Relaxed surfaces of SrBi2Ta2O9 (I4/mmm)

Miller indices refer to the conventional cell with roughly a = 3.9 Å, c = 25.2 Å. A slab's termination, or an adsorbate's site, needn't be the most stable one. Unless it was free, the lattice is the bulk crystal's, which may come from another functional.

A (105) slab (16 Bi, 72 O, 8 Sr and 16 Ta atoms), relaxed in r2SCAN with the first 42 atoms held:
112
Lattice="7.8095 0 0 -1.9524 15.7317 0 0 0 27.6482" pbc="T T F"
O 1.952 8.748 11.946
O 5.857 8.748 11.946
Ta 0 8.919 12.082
Ta 3.905 8.919 12.082
Sr 1.952 6.04 12.293
Sr 5.857 6.04 12.293
Bi 1.952 12.342 12.301
Bi 5.857 12.342 12.301
Bi 0 15.469 12.285
Bi 3.905 15.469 12.285
Ta 0 3.161 12.505
Ta 3.905 3.161 12.505
O 1.952 3.331 12.64
O 5.857 3.331 12.64
O 0 13.3 13.059
O 3.905 13.3 13.059
O 0 10.392 13.247
O 3.905 10.392 13.247
O 0 7.537 13.477
O 3.905 7.537 13.477
O 0 4.828 13.824
O 3.905 4.828 13.824
O 0 2.12 14.171
O 3.905 2.12 14.171
O 1.952 14.996 14.401
O 5.857 14.996 14.401
O 1.952 12.088 14.59
O 5.857 12.088 14.59
O 1.952 6.325 15.009
O 5.857 6.325 15.009
Ta 0 6.496 15.144
Ta 3.905 6.496 15.144
Bi 0 13.046 15.347
Bi 3.905 13.046 15.347
Sr 1.952 3.617 15.355
Sr 5.857 3.617 15.355
Bi 1.952 9.919 15.363
Bi 5.857 9.919 15.363
Ta 0 0.738 15.567
Ta 3.905 0.738 15.567
O 1.952 0.908 15.702
O 5.857 0.908 15.702
O -0.007 9.704 7.726
O 0.01 6.698 7.975
O 3.915 7.042 8.154
O 0.075 0.849 8.354
O 3.914 0.994 8.393
O 2.134 11.213 8.531
O 5.68 11.22 8.549
O 0.02 3.739 8.56
O 3.866 3.951 8.559
O -0.008 13.072 8.609
Sr 1.801 8.161 8.798
Sr 6.029 8.17 8.794
Ta 0.029 11.19 8.777
Ta 3.909 11.283 9.215
Bi -1.811 14.667 9.22
Bi 1.971 14.808 9.232
Bi 6.543 2.112 9.285
Bi 2.678 2.385 9.317
Ta 0.021 5.445 9.322
Ta 3.929 5.683 9.428
O 5.891 5.717 9.648
O 1.936 5.729 9.658
O 0.029 15.454 10.087
O 3.923 15.536 10.116
O 3.903 9.747 10.208
O 0.013 10.514 10.519
O 3.899 12.582 10.46
O 0.001 7.548 10.593
O 3.91 7.164 10.878
O -0.135 1.747 11.212
O 3.882 4.51 11.17
O -0.008 4.627 11.223
O 3.757 1.697 11.263
O 1.928 14.457 11.576
O 5.891 14.456 11.58
O 0.024 10.931 16.072
O 3.871 10.932 16.068
O 3.913 5.03 16.425
O 4.04 7.909 16.436
O 0.148 7.959 16.386
O 0.023 5.146 16.478
O -0.005 2.493 16.771
O 3.904 2.108 17.055
O 1.939 14.874 17.129
O 5.863 12.806 17.189
O 5.859 15.641 17.441
O 5.839 9.852 17.533
O 1.924 9.934 17.561
O 1.969 3.928 17.99
O 5.824 3.94 18
Ta -0.024 3.974 18.22
Ta 3.884 4.212 18.326
Bi 1.227 7.272 18.332
Bi 5.171 7.544 18.364
Bi -0.019 10.58 18.416
Bi 3.763 10.721 18.428
Ta 5.852 14.105 18.433
Sr 2.104 1.495 18.85
Sr 5.685 1.487 18.854
Ta 1.924 14.198 18.872
O 1.961 12.316 19.04
O 0.039 5.705 19.089
O 3.885 5.918 19.088
O -0.181 14.175 19.118
O 4.081 14.168 19.099
O -0.01 8.663 19.256
O 3.83 8.808 19.294
O -0.01 2.614 19.495
O 3.895 2.958 19.673
O 1.96 15.684 19.922

A (105) slab (8 Bi, 36 O, 4 Sr and 8 Ta atoms), relaxed in r2SCAN with the first 28 atoms held:
56
Lattice="3.9047 0 0 -1.9524 15.7317 0 0 0 29.7869" pbc="T T F"
Sr 1.952 1.194 11.946
Bi 0 10.623 11.939
Bi 1.952 7.496 11.954
Ta 1.952 14.046 12.158
O 0 14.217 12.293
O 0 8.454 12.712
O 0 5.546 12.901
O 0 2.691 13.131
O 1.952 15.714 13.477
O 1.952 13.006 13.824
O 1.952 10.15 14.054
O 1.952 7.242 14.243
O 1.952 1.479 14.662
Ta 0 1.65 14.797
Bi 1.952 5.073 15.016
Bi 0 8.2 15.001
Sr 0 14.503 15.009
Ta 1.952 11.623 15.22
O 0 11.794 15.355
O 0 6.031 15.774
O 0 3.123 15.963
O 0 0.268 16.193
O 1.952 13.291 16.54
O 1.952 10.583 16.886
O 1.952 7.727 17.116
O 1.952 4.819 17.305
O 0 14.788 17.724
Ta 1.952 14.959 17.859
O 0 2.56 7.837
O 1.952 15.152 7.876
O 1.952 12.604 8.339
Bi 0 14.052 8.814
Ta 0 1.087 8.924
Bi 1.952 10.629 8.885
Sr 1.952 3.836 8.965
O 1.952 0.855 9.141
O 0 10.927 9.754
O 0 5.007 10.002
O 0 2.241 10.508
O 1.952 15.185 10.552
O 1.952 9.522 11.081
O 1.952 12.343 11.299
O 1.952 3.844 11.549
Ta 0 4.122 11.7
Bi 0 5.707 17.999
Sr 0 12.279 18.021
Bi 1.952 2.565 18.1
Ta 1.952 9.277 18.22
O 0 9.111 18.374
O 0 0.909 18.71
O 0 3.685 18.79
O 1.952 13.541 19.234
O 1.952 10.304 19.835
O 0 12.125 20.404
Ta 1.952 12.094 20.75
O 1.952 12.287 22.457

A (101) slab (6 Bi, 27 O, 3 Sr and 6 Ta atoms), relaxed in r2SCAN with the first 14 atoms held:
42
Lattice="3.9047 0 0 -1.9524 12.4901 0 0 0 26.4953" pbc="T T F"
Bi 0 4.276 11.557
O 1.952 5.482 11.748
O 0 7.619 12.086
Ta 0 9.474 12.379
O 1.952 9.689 12.413
O 0 11.575 12.712
O 0 0.97 13.01
Ta 1.952 1.185 13.044
O 1.952 3.04 13.338
O 0 5.177 13.676
Bi 1.952 6.383 13.867
O 0 9.384 14.342
Sr 1.952 11.269 14.64
O 1.952 0.665 14.939
Bi 0 4.738 7.76
O 1.952 5.939 7.881
O 1.952 10.163 8.213
O 1.952 3.215 8.308
O 0 12.148 8.336
O 0 8.211 8.616
Ta 0 10.069 8.572
Ta 1.952 1.429 9.026
O 0 1.463 9.045
O 0 5.567 9.703
Bi 1.952 6.993 9.779
O 0 10.268 10.401
O 1.952 1.202 10.9
Sr 1.952 11.897 10.997
O 1.952 5.011 15.618
Bi 0 3.474 15.911
O 0 7.132 16.3
O 1.952 9.2 16.345
Ta 0 9.056 16.527
O 0 11.092 16.465
O 0 0.475 16.858
Ta 1.952 0.606 17.041
O 1.952 2.549 16.95
Bi 1.952 5.987 17.454
O 0 4.736 17.616
O 0 9.189 18.373
Sr 1.952 10.878 18.58
O 0 12.455 18.782

A (100) slab (12 Bi, 54 O, 6 Sr and 12 Ta atoms), relaxed in r2SCAN with the first 28 atoms held:
84
Lattice="3.9047 0 0 0 24.6732 0 0 0 25.1619" pbc="T T F"
Sr 0 0 11.605
O 1.952 1.909 11.605
Bi 0 4.947 11.605
O 1.952 6.168 11.605
O 0 8.331 11.605
Ta 0 10.21 11.605
O 1.952 10.428 11.605
O 0 12.337 11.605
O 1.952 14.245 11.605
Ta 0 14.463 11.605
O 0 16.342 11.605
O 1.952 18.505 11.605
Bi 0 19.726 11.605
O 1.952 22.765 11.605
O 1.952 0 13.557
O 0 1.909 13.557
Ta 1.952 2.127 13.557
O 1.952 4.005 13.557
O 0 6.168 13.557
Bi 1.952 7.39 13.557
O 0 10.428 13.557
Sr 1.952 12.337 13.557
O 0 14.245 13.557
Bi 1.952 17.284 13.557
O 0 18.505 13.557
O 1.952 20.668 13.557
Ta 1.952 22.547 13.557
O 0 22.765 13.557
O 1.952 10.341 7.361
O 1.952 14.332 7.361
O 0 12.337 7.564
Sr 0 0 7.676
O 1.952 1.647 7.65
O 1.952 6.068 7.722
Ta 0 10.299 7.748
Ta 0 14.374 7.748
O 1.952 18.605 7.722
O 1.952 23.027 7.65
Bi 0 4.856 8.013
O 0 8.449 8.033
O 0 16.225 8.033
Bi 0 19.818 8.013
O 1.952 3.964 9.405
Bi 1.952 7.444 9.391
Bi 1.952 17.23 9.391
O 1.952 20.709 9.405
Ta 1.952 2.027 9.486
Ta 1.952 22.647 9.486
O 0 1.903 9.625
O 0 10.609 9.58
O 0 14.065 9.58
O 0 22.77 9.625
O 0 6.133 9.665
Sr 1.952 12.337 9.747
O 0 18.54 9.665
O 1.952 0 9.763
Sr 0 0 15.415
O 0 12.337 15.399
O 1.952 6.203 15.497
O 1.952 10.433 15.537
O 1.952 14.24 15.537
O 1.952 18.47 15.497
O 1.952 1.728 15.582
O 1.952 22.945 15.582
Ta 0 10.31 15.676
Ta 0 14.363 15.676
Bi 0 4.893 15.771
O 0 8.372 15.757
O 0 16.301 15.757
Bi 0 19.78 15.771
O 1.952 3.888 17.128
Bi 1.952 7.481 17.149
Bi 1.952 17.192 17.149
O 1.952 20.785 17.128
Ta 1.952 2.038 17.414
O 0 6.269 17.44
O 0 18.404 17.44
Ta 1.952 22.636 17.414
O 0 10.69 17.511
Sr 1.952 12.337 17.486
O 0 13.983 17.511
O 1.952 0 17.598
O 0 1.995 17.801
O 0 22.678 17.801

A (103) slab (12 Bi, 54 O, 6 Sr and 12 Ta atoms), relaxed in r2SCAN with the first 34 atoms held:
84
Lattice="7.8095 0 0 -1.9524 13.6564 0 0 0 25.9821" pbc="T T F"
O 1.952 2.781 11.181
O 5.857 2.781 11.181
Sr 1.952 11.982 11.227
Sr 5.857 11.982 11.227
O 0 7.526 11.273
O 3.905 7.526 11.273
O 1.952 0.05 12.046
O 5.857 0.05 12.046
O 0 4.735 12.109
O 3.905 4.735 12.109
Ta 0 9.223 12.079
Ta 3.905 9.223 12.079
O 1.952 9.42 12.172
O 5.857 9.42 12.172
Bi 1.952 5.838 12.633
Bi 5.857 5.838 12.633
O 0 11.144 12.991
O 3.905 11.144 12.991
Bi 0 2.794 13.349
Bi 3.905 2.794 13.349
O 1.952 12.869 13.81
O 5.857 12.869 13.81
O 1.952 3.897 13.873
O 5.857 3.897 13.873
O 0 8.583 13.936
O 3.905 8.583 13.936
Ta 0 13.065 13.903
Ta 3.905 13.065 13.903
O 1.952 1.106 14.709
O 5.857 1.106 14.709
O 0 5.852 14.801
O 3.905 5.852 14.801
Sr 1.952 10.307 14.755
Sr 5.857 10.307 14.755
Sr -0.022 0.242 7.88
O 5.8 11.152 8.005
O -0.188 9.043 8.08
O 3.869 9.009 8.149
O 1.929 11.025 8.235
O 1.69 1.815 8.544
O 6.074 1.801 8.539
O 0.106 6.097 8.593
O 4.055 6.115 8.606
Ta 0.024 10.838 8.577
Ta 3.93 10.844 8.582
Bi 2.634 7.444 9.208
Bi 6.491 7.422 9.197
O -0.162 12.68 9.237
O 3.96 12.687 9.283
Bi 0.136 4.329 9.898
Bi 4.042 4.351 9.91
Ta 1.962 1.166 10.236
Ta 5.83 1.16 10.237
O 3.89 0.804 10.264
O -0.012 0.731 10.356
O 2.044 5.435 10.421
O 5.933 5.424 10.437
O -0.005 10.339 10.385
O 3.946 10.343 10.397
O 3.829 3.208 15.545
O -0.092 3.197 15.561
O 1.965 7.901 15.627
O 0.005 11.95 15.597
O 3.863 11.946 15.586
Ta -0.01 7.466 15.746
Ta 3.932 7.473 15.745
O 5.872 7.828 15.718
Bi 1.816 4.303 16.084
Bi 5.72 4.282 16.072
O 0.162 9.608 16.745
O 3.85 9.602 16.699
Bi 3.271 1.21 16.785
Bi 7.127 1.188 16.774
O 1.847 2.536 17.389
O 5.707 2.517 17.376
O 0.263 6.817 17.438
O 3.688 6.831 17.443
Ta 3.88 11.445 17.4
Ta -0.024 11.45 17.406
O 5.881 11.263 17.747
O 3.941 13.28 17.833
O 0.188 13.246 17.902
O 2.009 11.137 17.977
Sr 1.974 8.39 18.102
